Relaxed point defects in Ga2Si2O7 (P21/c)

Each is one defect in a periodic cell, named by the atoms that it adds and removes. Nearby atoms may have rearranged, and its site needn't be the most stable one. Unless it was free, the lattice is the bulk crystal's, which may come from another functional.

Si in place of one O atom (Ga16O55Si17, charge +3, atomic moments summing to 0.6 μB), loosely relaxed in r2SCAN:
88
Lattice="-8.2912 0 -5.4146 1.1884 -9.4138 -5.3958 -1.1884 -9.4138 5.3958" pbc="T T T"
O -7.03 -7.565 -9.01
O -5.837 -12.156 -8.075
O -6.413 -9.516 -7.281
O -1.781 -9.392 -7.246
O -3.752 -11.181 -7.136
Ga -6.321 -7.705 -7.097
Si -7.428 -10.345 -6.35
O -7.613 -6.573 -6.376
O -7.409 -15.646 -6.348
Si -2.68 -10.272 -6.274
Ga -5.039 -12.171 -6.226
O -4.832 -4.839 -6.174
O -5.113 -14.188 -6.12
O -6.462 -11.263 -5.351
O -1.755 -11.316 -5.409
O -6.405 -1.873 -5.405
Si -6.562 -14.679 -5.303
O -3.64 -9.416 -5.294
O -5.524 -7.475 -5.321
O -2.433 -14 -4.644
Ga -2.039 -6.395 -4.57
Ga -6.847 -6.269 -4.604
O -7.079 -4.487 -4.617
Si 0.257 -8.463 -4.542
O -4.35 -12.113 -4.397
Si -4.478 -8.368 -4.432
O -2.449 -4.647 -4.392
O -4.345 -2.722 -4.353
Ga -6.522 -17.003 -4.286
Si -7.946 -13.206 -3.74
O -0.694 -9.381 -3.685
O -8.083 -7.488 -3.703
O -3.438 -7.382 -3.672
Si -8.028 -3.632 -3.661
Si -3.33 -13.157 -3.617
Ga -1 -11.146 -3.533
Si -3.326 -3.684 -3.491
Ga -5.699 -1.643 -3.547
Ga -5.717 -11.078 -3.445
O -5.454 -9.186 -3.38
O -8.827 -14.26 -2.923
O -4.297 -14.144 -2.783
O 0.479 -13.999 -2.785
O -6.896 -12.42 -2.769
O -6.025 -6.474 -2.756
O -2.32 -12.238 -2.692
O -1.274 -6.669 -2.719
O -2.306 -2.681 -2.683
O -6.062 -16.197 -2.556
O -4.311 -4.415 -2.401
Ga -6.84 -8.146 -2.327
O -7.597 -9.771 -2.114
Ga -2.64 -17.034 -1.892
O -2.89 -9.516 -1.949
Ga -2.64 -7.698 -1.881
Si -0.319 -5.632 -1.867
Si -5.095 -15.109 -1.761
Si -0.349 -14.982 -1.834
O -0.153 -11.359 -1.724
O -4.923 -11.341 -1.672
Si -5.114 -5.612 -1.721
O -3.971 -16.02 -0.993
Si -3.729 -10.459 -0.963
Si -8.564 -10.38 -0.987
O -4.059 -6.632 -1.006
O -1.25 -4.716 -0.953
O -1.281 -14.189 -0.803
Ga -6.247 -12.453 -0.765
Ga -1.467 -12.401 -0.831
Ga -1.56 -2.934 -0.832
O -6.427 -7.794 -0.349
O -0.033 -9.325 -0.093
O -9.246 -9.181 -0.1
O -1.838 -16.846 -0.038
O -2.803 -11.419 -0.024
O -1.891 -7.449 0.001
O -4.415 -9.54 0.157
Si -5.391 -8.503 0.772
Ga -3.204 -6.348 0.789
Si -0.908 -8.426 0.914
O -0.672 -12.134 0.99
O -0.756 -2.629 0.963
O -4.6 -7.38 1.632
O -6.617 -9.178 1.659
Ga -2.089 -11.12 1.87
O -1.822 -9.324 1.862
O -2.439 -6.603 2.683
O -1.371 -11.339 3.722

Si in place of one O atom (Ga16O55Si17, charge +1, atomic moments summing to 0.6 μB), loosely relaxed in r2SCAN:
88
Lattice="-8.2912 0 -5.4146 1.1884 -9.4138 -5.3958 -1.1884 -9.4138 5.3958" pbc="T T T"
O -6.836 -7.584 -9.104
O -5.892 -12.203 -8.112
O -6.493 -9.521 -7.301
O -1.83 -9.455 -7.182
Ga -6.26 -7.741 -7.187
O -3.831 -11.317 -7.03
O -7.376 -15.435 -6.55
O -7.556 -6.595 -6.409
Si -7.486 -10.286 -6.311
Si -2.752 -10.356 -6.241
Ga -5.238 -12.254 -6.143
O -4.783 -4.85 -6.068
Si -6.565 -14.356 -5.492
O -1.765 -11.359 -5.388
O -5.516 -7.544 -5.327
O -6.484 -11.022 -5.234
O -3.655 -9.472 -5.236
O -2.475 -14.028 -4.585
Si 0.392 -8.466 -4.576
Ga -6.824 -6.329 -4.611
O -7.107 -4.546 -4.623
Ga -1.952 -6.414 -4.543
O -2.308 -4.631 -4.455
Si -4.466 -8.385 -4.393
O -4.33 -2.766 -4.353
Ga -6.419 -16.211 -4.304
O -4.434 -12.13 -4.325
Si -7.966 -13.216 -3.795
O -0.579 -9.354 -3.678
O -8.073 -7.525 -3.686
O -3.389 -7.394 -3.682
Si -8.072 -3.643 -3.728
Si -3.351 -13.126 -3.587
Si -3.253 -3.717 -3.559
Ga -0.953 -11.115 -3.545
Ga -5.694 -1.725 -3.49
Ga -5.806 -11.028 -3.387
O -5.402 -9.149 -3.276
O 0.242 -13.946 -3.035
O -5.98 -6.53 -2.797
O -6.927 -12.453 -2.745
O -2.318 -12.167 -2.717
O -1.249 -6.679 -2.687
O -2.307 -2.684 -2.696
O -4.225 -14.101 -2.634
O -5.976 -16.179 -2.457
O -4.14 -4.577 -2.524
O -7.566 -9.835 -2.179
Ga -6.84 -8.149 -2.237
Ga -2.641 -17.107 -1.866
Si -0.407 -14.927 -1.942
O -2.868 -9.517 -1.921
Ga -2.614 -7.706 -1.857
Si -5.036 -5.661 -1.787
Si -0.293 -5.632 -1.845
Si -5.025 -15.097 -1.655
O -0.14 -11.363 -1.701
O -4.944 -11.326 -1.648
Si -8.546 -10.429 -1.03
O -4.043 -6.703 -1.019
O -3.925 -16.059 -0.929
O -1.364 -14.162 -0.913
Si -3.765 -10.42 -0.943
O -1.227 -4.717 -0.934
Ga -1.558 -2.931 -0.853
Ga -6.253 -12.467 -0.772
Ga -1.494 -12.374 -0.837
O -6.066 -4.843 -0.794
O -9.34 -9.256 -0.263
O -6.539 -7.904 -0.292
O -0.194 -9.291 -0.147
O -1.763 -16.845 -0.025
O -2.838 -11.395 -0.019
O -7.583 -11.313 -0.029
O -1.918 -7.406 0.05
O -4.453 -9.487 0.15
Si -5.543 -8.591 0.849
Ga -3.325 -6.395 0.813
O -0.704 -2.551 0.891
O -0.715 -12.108 0.987
Si -0.955 -8.399 0.95
O -4.698 -7.428 1.665
O -6.552 -9.348 1.832
Ga -2.092 -11.114 1.867
O -1.86 -9.306 1.905
O -0.572 -14.247 2.488
O -2.484 -6.65 2.677
O -1.332 -11.415 3.667

Si in place of one O atom (Ga16O55Si17, charge +5, atomic moments summing to 0.6 μB), loosely relaxed in r2SCAN:
88
Lattice="-8.2912 0 -5.4146 1.1884 -9.4138 -5.3958 -1.1884 -9.4138 5.3958" pbc="T T T"
O -6.974 -7.461 -9.154
O -5.787 -12.231 -8.065
O -7.645 -4.646 -7.98
O -6.351 -9.565 -7.351
Ga -6.153 -7.753 -7.313
O -3.686 -11.393 -6.999
O -7.663 -16.153 -6.484
Si -7.306 -10.417 -6.388
O -7.56 -6.742 -6.36
O -4.859 -4.831 -6.325
O -4.863 -14.262 -6.167
Ga -5.035 -12.455 -6.17
Si -2.641 -10.408 -6.206
O -8.199 -9.403 -5.499
O -6.36 -11.307 -5.357
O -5.495 -7.583 -5.373
O -1.649 -11.357 -5.302
O -3.57 -9.473 -5.257
O -0.882 -7.362 -5.303
Ga -2.32 -6.246 -4.826
Ga -6.826 -15.813 -4.688
O -7.106 -13.975 -4.552
O -2.204 -14.046 -4.5
Ga -6.814 -6.466 -4.528
O -7.062 -4.681 -4.546
O -4.242 -12.173 -4.382
Si -4.455 -8.432 -4.444
O -4.246 -2.639 -4.235
Si -0.223 -7.892 -3.913
O -3.433 -7.353 -3.725
Si -3.184 -13.158 -3.588
Si -8.103 -13.119 -3.65
Ga -5.579 -11.16 -3.562
O -8.349 -7.52 -3.642
Si -7.963 -3.762 -3.593
O -5.305 -18.741 -3.475
Ga -0.856 -11.132 -3.494
O -0.646 -9.324 -3.466
Si -3.265 -3.703 -3.466
Ga -5.672 -1.662 -3.354
O -5.415 -9.265 -3.336
O -6.062 -16.066 -2.833
O -4.15 -14.128 -2.757
O -1.062 -6.793 -2.786
O -7.299 -11.848 -2.735
O -6.012 -6.71 -2.702
O -4.212 -4.693 -2.664
O 0.575 -14.079 -2.638
O -2.269 -12.162 -2.642
O -2.266 -2.796 -2.559
O -2.994 -9.475 -1.997
Ga -2.671 -7.687 -1.97
Si -5.121 -15.08 -1.939
Ga -2.704 -17.168 -1.849
O -7.873 -9.295 -1.82
Ga -6.198 -8.329 -1.765
Si -5.113 -5.655 -1.772
O -2.905 -0.133 -1.814
Si -0.366 -14.981 -1.745
O -4.896 -11.446 -1.717
O -0.107 -11.409 -1.675
Si -0.241 -5.686 -1.731
Si -8.129 -10.926 -1.518
O -4.128 -16.12 -1.138
Si -3.879 -10.347 -1.007
O -4.052 -6.695 -1.048
O -1.344 -4.896 -0.896
O -1.387 -14.184 -0.838
Ga -1.558 -12.346 -0.806
Ga -1.503 -3.057 -0.719
Ga -5.985 -12.514 -0.549
O -5.033 -9.289 -0.377
O -7.425 -11.365 -0.152
O -1.937 -7.559 -0.136
O -6.615 -7.493 -0.015
O -2.919 -11.129 0.058
Si -0.889 -8.469 0.69
Ga -3.249 -6.414 0.713
O -3.59 -13.905 0.828
Si -5.657 -8.426 0.942
O -0.908 -12.168 1.019
O -0.672 -2.749 1.005
O -4.465 -7.566 1.639
Ga -2.235 -11.094 1.938
O -1.688 -9.272 1.897
O -2.359 -6.773 2.75
Si -0.95 -8.11 3.237
O -1.381 -11.286 3.728

Si in place of one O atom (Ga16O55Si17, charge +7, atomic moments summing to 0.9 μB), loosely relaxed in r2SCAN:
88
Lattice="-8.2912 0 -5.4146 1.1884 -9.4138 -5.3958 -1.1884 -9.4138 5.3958" pbc="T T T"
O -6.957 -7.477 -9.159
O -5.8 -12.248 -8.069
O -7.711 -14.16 -8.043
O -7.642 -4.622 -7.964
O -6.369 -9.592 -7.337
Ga -6.159 -7.754 -7.322
O -1.712 -9.551 -7.188
O -3.698 -11.398 -7.008
O -7.636 -16.255 -6.495
Si -7.343 -10.467 -6.377
O -7.565 -6.741 -6.379
O -4.897 -4.832 -6.287
Ga -5.032 -12.46 -6.16
Si -2.672 -10.421 -6.198
O -8.265 -9.448 -5.529
O -6.355 -11.303 -5.35
O -5.488 -7.598 -5.407
O -1.655 -11.349 -5.298
O -0.883 -7.428 -5.311
O -3.586 -9.488 -5.245
Ga -2.28 -6.23 -4.814
Ga -6.787 -15.815 -4.647
O -7.126 -13.983 -4.563
Ga -6.754 -6.423 -4.597
O -7.082 -4.643 -4.57
O -2.183 -14.078 -4.413
O -4.228 -12.17 -4.381
Si -4.459 -8.428 -4.445
O -4.241 -2.628 -4.249
Si -0.208 -7.902 -3.908
O -8.298 -7.464 -3.766
O -3.436 -7.339 -3.746
Si -3.203 -13.17 -3.556
Si -8.097 -13.105 -3.641
Si -8.005 -3.775 -3.571
Ga -0.883 -11.16 -3.469
Ga -5.556 -11.147 -3.544
Si -3.252 -3.688 -3.481
O -5.264 -18.743 -3.425
O -0.575 -9.351 -3.421
Ga -5.672 -1.677 -3.379
O -5.437 -9.242 -3.328
O -6.063 -16.067 -2.812
O -1.06 -6.794 -2.808
O -4.205 -14.11 -2.741
O -7.31 -11.806 -2.728
O -6.041 -6.684 -2.731
O -4.204 -4.683 -2.685
O -2.292 -12.172 -2.606
O -2.264 -2.78 -2.558
O -3.003 -9.484 -2.035
Ga -2.681 -7.696 -2.009
Ga -2.768 -17.157 -1.857
Si -5.147 -15.067 -1.903
O -7.946 -9.207 -1.801
Si -5.126 -5.635 -1.814
Si -0.361 -15.03 -1.7
O -0.104 -11.481 -1.673
O -4.884 -11.445 -1.709
Ga -6.152 -8.299 -1.747
Si -0.246 -5.679 -1.748
Si -8.145 -10.882 -1.517
O -4.129 -16.097 -1.117
O -4.087 -6.711 -1.098
Si -3.866 -10.342 -1.007
O -1.359 -4.904 -0.902
O -1.407 -14.237 -0.829
Ga -1.577 -12.381 -0.777
O -6.036 -4.851 -0.768
Ga -1.503 -3.057 -0.729
Ga -5.997 -12.497 -0.56
O -5.025 -9.281 -0.377
O -7.414 -11.296 -0.157
O -1.988 -7.577 -0.156
O -6.601 -7.497 0.006
O -2.89 -11.07 0.085
Si -0.902 -8.454 0.635
Ga -3.312 -6.412 0.622
O -3.562 -13.883 0.815
O -0.907 -12.16 1.026
Si -5.643 -8.436 0.953
O -0.715 -2.779 1.02
O -4.448 -7.56 1.643
Ga -2.223 -11.075 1.948
O -1.609 -9.191 1.986
O -2.272 -6.943 2.852
Si -0.795 -7.993 3.06
O -1.402 -11.234 3.749

Si in place of one O atom (Ga16O55Si17, charge -1, atomic moments summing to 0.4 μB), loosely relaxed in r2SCAN:
88
Lattice="-8.2912 0 -5.4146 1.1884 -9.4138 -5.3958 -1.1884 -9.4138 5.3958" pbc="T T T"
O -7.091 -9.446 -10.762
O -6.984 -7.466 -9.129
O -6.557 -9.481 -7.368
Ga -6.221 -7.706 -7.306
O -3.747 -11.397 -7.036
O -7.682 -16.312 -6.571
O -7.564 -6.649 -6.437
Si -2.695 -10.394 -6.284
Si -7.415 -10.297 -6.288
O -4.758 -4.8 -6.214
Ga -5.131 -12.467 -6.119
O -3.59 -9.406 -5.393
O -0.72 -7.555 -5.421
O -5.479 -7.539 -5.384
O -6.401 -1.907 -5.368
O -1.688 -11.308 -5.345
O -6.339 -10.932 -5.258
Si -6.819 -13.805 -5.192
O -7.062 -4.596 -4.667
Ga -6.757 -15.952 -4.635
Ga -6.804 -6.398 -4.619
Ga -2.026 -6.398 -4.638
O -2.22 -13.987 -4.499
Si 0.269 -8.48 -4.474
Si -4.457 -8.441 -4.453
O -4.275 -2.757 -4.381
O -4.247 -12.068 -4.31
O -8.123 -7.499 -3.783
O -3.366 -7.443 -3.746
Si -3.191 -3.77 -3.679
Si -3.23 -13.134 -3.588
Si -8.039 -13 -3.562
Si -7.989 -3.779 -3.64
O -5.362 -18.788 -3.503
O -0.672 -9.337 -3.499
Ga -5.651 -1.755 -3.46
Ga -0.907 -11.138 -3.414
Ga -5.647 -11.037 -3.445
O -5.3 -9.23 -3.343
O -4.057 -4.889 -2.94
O -4.175 -14.141 -2.757
O -6.026 -16.102 -2.666
O -8.874 -14.065 -2.683
O -1.266 -6.596 -2.739
O -6.095 -6.544 -2.712
O -7 -2.851 -2.717
O -2.309 -2.817 -2.661
O -2.254 -12.215 -2.606
O -7.023 -12.124 -2.588
Ga -7.388 -7.769 -1.967
Ga -2.665 -17.153 -1.938
O -7.692 -9.57 -1.948
O -2.846 -9.534 -1.876
Ga -2.579 -7.737 -1.933
Si -4.942 -5.702 -1.881
O -2.947 -0.129 -1.886
Si -0.323 -15.155 -1.836
Si -5.051 -15.096 -1.81
Si -0.31 -5.637 -1.793
O -4.864 -11.386 -1.664
O -0.087 -11.428 -1.604
O -3.973 -6.758 -1.092
O -3.986 -16.078 -1.036
Si -8.585 -10.397 -0.908
Si -3.803 -10.388 -0.92
O -1.208 -14.239 -0.842
Ga -6.24 -12.413 -0.78
O -1.272 -4.796 -0.831
O -5.479 -4.722 -0.793
Ga -1.486 -12.428 -0.702
Ga -1.556 -3.005 -0.744
O -0.191 -9.37 -0.117
O -6.656 -7.679 -0.099
O -2.872 -11.329 0.044
O -4.685 -9.443 0.017
O -1.914 -7.443 -0.014
O -3.375 -13.982 0.745
Ga -3.309 -6.384 0.753
Si -5.652 -8.518 0.885
Si -0.969 -8.419 0.901
O -0.844 -12.006 1.135
O -0.767 -2.76 1.055
O -4.659 -7.45 1.639
O -1.903 -9.242 1.913
Ga -2.213 -11.032 1.981
O -2.577 -6.607 2.642
O -0.591 -4.836 2.593
O -1.394 -11.37 3.77

Si in place of one Ga atom (Ga15O56Si17, charge +1), loosely relaxed in r2SCAN:
88
Lattice="-8.2912 0 -5.4146 1.1884 -9.4138 -5.3958 -1.1884 -9.4138 5.3958" pbc="T T T"
O -6.951 -7.471 -8.989
O -5.795 -12.176 -8.121
Si -6.277 -7.62 -7.288
O -6.521 -9.237 -7.212
O -3.649 -11.397 -7.105
O -7.496 -6.687 -6.552
O -7.585 -16.094 -6.431
Si -2.626 -10.376 -6.327
Si -7.396 -10.299 -6.324
Ga -5.032 -12.387 -6.221
O -4.792 -4.801 -6.196
O -6.354 -11.232 -5.459
O -3.572 -9.411 -5.457
O -5.511 -7.515 -5.541
O -1.654 -11.319 -5.383
O -8.21 -18.791 -5.345
Ga -6.835 -15.849 -4.642
O -2.345 -14.032 -4.598
Si -4.486 -8.448 -4.568
Ga -6.797 -6.399 -4.59
Ga -2.049 -6.424 -4.625
O -7.061 -4.612 -4.624
O -7.017 -14.057 -4.549
O -4.294 -12.15 -4.387
Si 0.29 -8.47 -4.439
O -4.227 -2.735 -4.411
O -8.175 -7.42 -3.759
O -3.466 -7.424 -3.786
Si -3.277 -13.186 -3.61
Si -7.963 -13.149 -3.627
O -5.428 -9.284 -3.585
Si -3.202 -3.752 -3.629
Si -7.968 -3.734 -3.632
O -5.38 -18.757 -3.518
Ga -5.634 -11.091 -3.513
Ga -0.928 -11.148 -3.505
O -0.646 -9.345 -3.499
Ga -5.588 -1.734 -3.531
O -4.243 -14.182 -2.773
O -2.264 -12.256 -2.676
O -6.973 -12.204 -2.707
O -6.047 -6.605 -2.748
O -1.326 -6.623 -2.726
O -8.855 -4.699 -2.704
O -4.134 -4.702 -2.73
O -2.21 -2.818 -2.693
O -6.178 -16.128 -2.552
Ga -2.616 -17.126 -1.924
O -7.64 -9.487 -1.903
O -2.925 -9.496 -1.936
Ga -7.398 -7.692 -1.929
Ga -2.704 -7.698 -1.936
O -2.871 -0.092 -1.885
Si -5.076 -15.11 -1.761
Si -0.316 -15.056 -1.793
Si -0.338 -5.655 -1.837
Si -5.064 -5.642 -1.822
O -4.856 -11.37 -1.704
O -0.107 -11.331 -1.701
O -3.996 -16.103 -1.037
O -4.044 -6.667 -1.045
Si -8.546 -10.354 -0.907
Si -3.82 -10.358 -0.926
O -6.006 -4.776 -0.868
O -1.21 -14.183 -0.798
Ga -6.208 -12.405 -0.824
Ga -1.473 -12.383 -0.793
O -1.21 -4.811 -0.808
Ga -1.481 -2.997 -0.798
O -1.845 -16.914 0.014
O -7.551 -11.32 -0.011
O -2.815 -11.279 0.007
O -4.737 -9.392 -0.028
O -0.052 -9.415 0.023
O -6.66 -7.503 0.003
O -1.921 -7.496 -0.031
O -3.474 -14.038 0.788
Ga -3.279 -6.412 0.775
Si -5.654 -8.465 0.904
Si -0.949 -8.434 0.917
O -0.693 -12.125 1.013
O -0.734 -2.745 1.012
O -4.627 -7.444 1.68
Ga -2.068 -11.098 1.913
O -1.86 -9.286 1.916
O -0.613 -14.111 2.665
O -2.498 -6.58 2.675
O -1.318 -11.343 3.74
